Relaxed crystal structures

Nb3O7 (I-4m2), relaxed in PBEsol:
{"group": "I-4m2", "cell": {"a": 3.862, "c": 18.162}, "sites": [["Nb", "2a", 0, 0, 0], ["Nb", "4f", 0, 0.5, 0.1456], ["O", "2c", 0, 0.5, 0.25], ["O", "4e", 0, 0, 0.1124], ["O", "4e", 0, 0, 0.3561], ["O", "4f", 0, 0.5, 0.0228]]}

Nb6O13 (C2/m), relaxed in PBEsol:
{"group": "C2/m", "cell": {"a": 12.809, "b": 3.895, "c": 10.489, "beta": 102.8}, "sites": [["Nb", "4i", 0.3564, 0, 0.0226], ["Nb", "4i", 0.4164, 0, 0.3968], ["Nb", "4i", 0.713, 0, 0.3593], ["O", "4i", 0.1824, 0, -0.0046], ["O", "4i", 0.886, 0, 0.4056], ["O", "4i", 0.2433, 0, 0.4058], ["O", "2b", 0.5, 0, 0], ["O", "4i", 0.3882, 0, 0.2023], ["O", "4i", 0.6841, 0, 0.1863], ["O", "4i", 0.5715, 0, 0.3927]]}

Nb5O11 (P-4m2), relaxed in r2SCAN:
{"group": "P-4m2", "cell": {"a": 3.887, "c": 14.354}, "sites": [["Nb", "1a", 0, 0, 0], ["Nb", "2g", 0, 0.5, 0.1837], ["Nb", "2f", 0.5, 0.5, 0.3678], ["O", "2g", 0, 0.5, 0.0406], ["O", "2e", 0, 0, 0.1494], ["O", "2f", 0.5, 0.5, 0.2113], ["O", "2g", 0, 0.5, 0.3263], ["O", "2g", 0, 0.5, 0.6352], ["O", "1c", 0.5, 0.5, 0.5]]}

LaNb3O6 (R-3), relaxed in r2SCAN:
{"group": "R-3", "cell": {"a": 8.712, "c": 14.052}, "sites": [["Nb", "18f", 0.2083, 0.1744, 0.082], ["La", "6c", 0, 0, 0.3067], ["O", "18f", 0.376, 0.1365, -0.0034], ["O", "18f", 0.798, 0.8188, 0.175]]}
